Relaxed surfaces of HfO2 (P42/mnm)

Miller indices refer to the conventional cell with roughly a = 4.8 Å, c = 3.2 Å. A slab's termination, or an adsorbate's site, needn't be the most stable one. Unless it was free, the lattice is the bulk crystal's, which may come from another functional.

A (110) slab (10 Hf and 20 O atoms), relaxed in r2SCAN:
30
Lattice="3.2203 0 0 0 6.8422 0 0 0 31.3518" pbc="T T F"
O 0 0 7.491
Hf 1.61 0 8.614
O 1.61 2.147 8.7
O 1.61 4.695 8.7
Hf 0 3.421 8.983
O 0 0 10.155
O 0 3.421 10.93
Hf 0 0 12.163
O 1.61 1.357 12.245
O 1.61 5.485 12.245
Hf 1.61 3.421 12.33
O 0 3.421 13.593
O 0 0 14.332
Hf 1.61 0 15.676
O 1.61 2.103 15.676
Hf 0 3.421 15.676
O 1.61 4.739 15.676
O 0 0 17.02
O 0 3.421 17.759
Hf 1.61 3.421 19.022
O 1.61 1.357 19.107
O 1.61 5.485 19.107
Hf 0 0 19.189
O 0 3.421 20.422
O 0 0 21.197
Hf 0 3.421 22.369
Hf 1.61 0 22.738
O 1.61 2.147 22.652
O 1.61 4.695 22.652
O 0 0 23.861

A (100) slab (6 Hf and 12 O atoms), relaxed in r2SCAN:
18
Lattice="3.2203 0 0 0 4.8382 0 0 0 28.9815" pbc="T T F"
O 1.61 4.108 7.472
Hf 0 4.689 8.459
O 1.61 1.065 9.304
O 0 3.385 9.948
Hf 1.61 2.347 10.856
O 0 1.439 11.79
O 1.61 3.869 12.339
Hf 0 4.786 13.282
O 1.61 0.922 14.215
O 0 3.341 14.767
Hf 1.61 2.367 15.699
O 0 1.45 16.642
O 1.61 3.858 17.191
Hf 0 4.767 18.126
O 1.61 0.966 19.034
O 0 3.484 19.677
Hf 1.61 2.27 20.523
O 0 1.689 21.509
